Relaxed structures: LuBiO4

A uniaxial stress strained LuBiO4 along [001]. Positive strain is tensile. Indices refer to the conventional cell of the ordered crystal (P21/c). The atoms and the rest of the lattice relaxed, so that the only stress is the imposed one.

LuBiO4 (P21/c), -1% uniaxial strain along [001], relaxed in HSE06:
{"group": "P2_1/c", "cell": {"a": 7.708, "b": 5.383, "c": 7.587, "beta": 96.93}, "sites": [["Bi", "4e", 0.3375, 0.7328, 0.1808], ["Lu", "4e", 0.1398, 0.2306, 0.3784], ["O", "4e", 0.1052, 0.5224, 0.173], ["O", "4e", 0.1733, 0.0218, 0.1095], ["O", "4e", 0.3271, 0.5909, 0.9276], ["O", "4e", 0.4207, 0.096, 0.8181]]}

LuBiO4 (P21/c), -1% uniaxial strain along [001], relaxed in PBEsol:
{"group": "P2_1/c", "cell": {"a": 7.641, "b": 5.367, "c": 7.557, "beta": 95.43}, "sites": [["Bi", "4e", 0.3404, 0.7277, 0.1741], ["Lu", "4e", 0.1305, 0.2327, 0.3823], ["O", "4e", 0.1047, 0.5048, 0.1651], ["O", "4e", 0.1586, 0.0053, 0.1069], ["O", "4e", 0.3308, 0.5767, 0.9194], ["O", "4e", 0.4124, 0.0973, 0.8277]]}

LuBiO4 (P21/c), -1% uniaxial strain along [001], relaxed in r2SCAN:
{"group": "P2_1/c", "cell": {"a": 7.684, "b": 5.38, "c": 7.578, "beta": 96.06}, "sites": [["Bi", "4e", 0.3388, 0.7299, 0.1773], ["Lu", "4e", 0.1348, 0.2314, 0.3805], ["O", "4e", 0.1044, 0.5128, 0.1689], ["O", "4e", 0.1658, 0.0136, 0.1077], ["O", "4e", 0.3289, 0.583, 0.9233], ["O", "4e", 0.416, 0.0977, 0.8234]]}

LuBiO4 (P21/c), -0.5% uniaxial strain along [001], relaxed in HSE06:
{"group": "P2_1/c", "cell": {"a": 7.705, "b": 5.38, "c": 7.626, "beta": 97.05}, "sites": [["Bi", "4e", 0.337, 0.7336, 0.1805], ["Lu", "4e", 0.1408, 0.2314, 0.3775], ["O", "4e", 0.1048, 0.5245, 0.1739], ["O", "4e", 0.1744, 0.0245, 0.1096], ["O", "4e", 0.3262, 0.5922, 0.9277], ["O", "4e", 0.4209, 0.0955, 0.8174]]}

LuBiO4 (P21/c), -0.5% uniaxial strain along [001], relaxed in PBEsol:
{"group": "P2_1/c", "cell": {"a": 7.632, "b": 5.362, "c": 7.596, "beta": 95.49}, "sites": [["Bi", "4e", 0.3401, 0.7278, 0.1738], ["Lu", "4e", 0.1308, 0.2332, 0.3822], ["O", "4e", 0.1044, 0.5049, 0.1653], ["O", "4e", 0.1586, 0.0064, 0.1071], ["O", "4e", 0.3299, 0.5781, 0.9193], ["O", "4e", 0.4125, 0.0974, 0.8272]]}

LuBiO4 (P21/c), -0.5% uniaxial strain along [001], relaxed in r2SCAN:
{"group": "P2_1/c", "cell": {"a": 7.679, "b": 5.376, "c": 7.616, "beta": 96.16}, "sites": [["Bi", "4e", 0.3384, 0.7303, 0.177], ["Lu", "4e", 0.1354, 0.2321, 0.3801], ["O", "4e", 0.104, 0.5137, 0.1694], ["O", "4e", 0.1662, 0.0152, 0.1078], ["O", "4e", 0.328, 0.5843, 0.9233], ["O", "4e", 0.4162, 0.0975, 0.8228]]}

LuBiO4 (P21/c), +0.5% uniaxial strain along [001], relaxed in HSE06:
{"group": "P2_1/c", "cell": {"a": 7.706, "b": 5.378, "c": 7.703, "beta": 97.44}, "sites": [["Bi", "4e", 0.336, 0.7358, 0.1799], ["Lu", "4e", 0.1434, 0.2336, 0.3749], ["O", "4e", 0.1037, 0.5306, 0.1766], ["O", "4e", 0.1772, 0.0308, 0.1094], ["O", "4e", 0.3241, 0.5943, 0.9281], ["O", "4e", 0.4216, 0.0941, 0.8157]]}

LuBiO4 (P21/c), +0.5% uniaxial strain along [001], relaxed in PBEsol:
{"group": "P2_1/c", "cell": {"a": 7.615, "b": 5.352, "c": 7.672, "beta": 95.63}, "sites": [["Bi", "4e", 0.3394, 0.7282, 0.1733], ["Lu", "4e", 0.1316, 0.2344, 0.3818], ["O", "4e", 0.1038, 0.5055, 0.1659], ["O", "4e", 0.1589, 0.0088, 0.1074], ["O", "4e", 0.3282, 0.5807, 0.9194], ["O", "4e", 0.4128, 0.0973, 0.8261]]}

LuBiO4 (P21/c), +0.5% uniaxial strain along [001], relaxed in r2SCAN:
{"group": "P2_1/c", "cell": {"a": 7.671, "b": 5.368, "c": 7.693, "beta": 96.39}, "sites": [["Bi", "4e", 0.3376, 0.7316, 0.1764], ["Lu", "4e", 0.1371, 0.2334, 0.3788], ["O", "4e", 0.1033, 0.5167, 0.1708], ["O", "4e", 0.1678, 0.0199, 0.1082], ["O", "4e", 0.3262, 0.5867, 0.9235], ["O", "4e", 0.4166, 0.0968, 0.8215]]}

LuBiO4 (P21/c), +1% uniaxial strain along [001], relaxed in HSE06:
{"group": "P2_1/c", "cell": {"a": 7.703, "b": 5.376, "c": 7.742, "beta": 97.58}, "sites": [["Bi", "4e", 0.3356, 0.7366, 0.1795], ["Lu", "4e", 0.1445, 0.2347, 0.3739], ["O", "4e", 0.1032, 0.5329, 0.1776], ["O", "4e", 0.1782, 0.0334, 0.1093], ["O", "4e", 0.3233, 0.5952, 0.9281], ["O", "4e", 0.4218, 0.0934, 0.8151]]}

LuBiO4 (P21/c), +1% uniaxial strain along [001], relaxed in PBEsol:
{"group": "P2_1/c", "cell": {"a": 7.608, "b": 5.346, "c": 7.71, "beta": 95.7}, "sites": [["Bi", "4e", 0.339, 0.7283, 0.1731], ["Lu", "4e", 0.132, 0.235, 0.3817], ["O", "4e", 0.1034, 0.5059, 0.1663], ["O", "4e", 0.1591, 0.01, 0.1075], ["O", "4e", 0.3273, 0.5819, 0.9194], ["O", "4e", 0.4129, 0.0973, 0.8256]]}

LuBiO4 (P21/c), +1% uniaxial strain along [001], relaxed in r2SCAN:
{"group": "P2_1/c", "cell": {"a": 7.668, "b": 5.364, "c": 7.731, "beta": 96.52}, "sites": [["Bi", "4e", 0.3372, 0.7323, 0.1762], ["Lu", "4e", 0.138, 0.2342, 0.378], ["O", "4e", 0.1028, 0.5186, 0.1717], ["O", "4e", 0.1687, 0.0225, 0.1083], ["O", "4e", 0.3252, 0.5879, 0.9236], ["O", "4e", 0.4169, 0.0964, 0.8208]]}

LuBiO4 (P21/c), +1% uniaxial strain along [001], other dimensions held, relaxed in HSE06:
{"group": "P2_1/c", "cell": {"a": 7.71, "b": 5.379, "c": 7.741, "beta": 97.34}, "sites": [["Bi", "4e", 0.3358, 0.7369, 0.1792], ["Lu", "4e", 0.1445, 0.2345, 0.3736], ["O", "4e", 0.1033, 0.5335, 0.1778], ["O", "4e", 0.1788, 0.0342, 0.1095], ["O", "4e", 0.3233, 0.595, 0.9279], ["O", "4e", 0.4216, 0.093, 0.8149]]}

LuBiO4 (P21/c), +1% uniaxial strain along [001], other dimensions held, relaxed in PBEsol:
{"group": "P2_1/c", "cell": {"a": 7.624, "b": 5.357, "c": 7.71, "beta": 95.61}, "sites": [["Bi", "4e", 0.3389, 0.7289, 0.1732], ["Lu", "4e", 0.1326, 0.2349, 0.381], ["O", "4e", 0.1034, 0.5075, 0.167], ["O", "4e", 0.1602, 0.0114, 0.1076], ["O", "4e", 0.3269, 0.582, 0.9196], ["O", "4e", 0.4129, 0.0973, 0.8249]]}

LuBiO4 (P21/c), +1% uniaxial strain along [001], other dimensions held, relaxed in r2SCAN:
{"group": "P2_1/c", "cell": {"a": 7.675, "b": 5.371, "c": 7.731, "beta": 96.33}, "sites": [["Bi", "4e", 0.3373, 0.7322, 0.176], ["Lu", "4e", 0.1378, 0.2341, 0.3782], ["O", "4e", 0.103, 0.5185, 0.1718], ["O", "4e", 0.1689, 0.022, 0.1082], ["O", "4e", 0.3251, 0.5879, 0.9234], ["O", "4e", 0.4169, 0.0962, 0.8206]]}
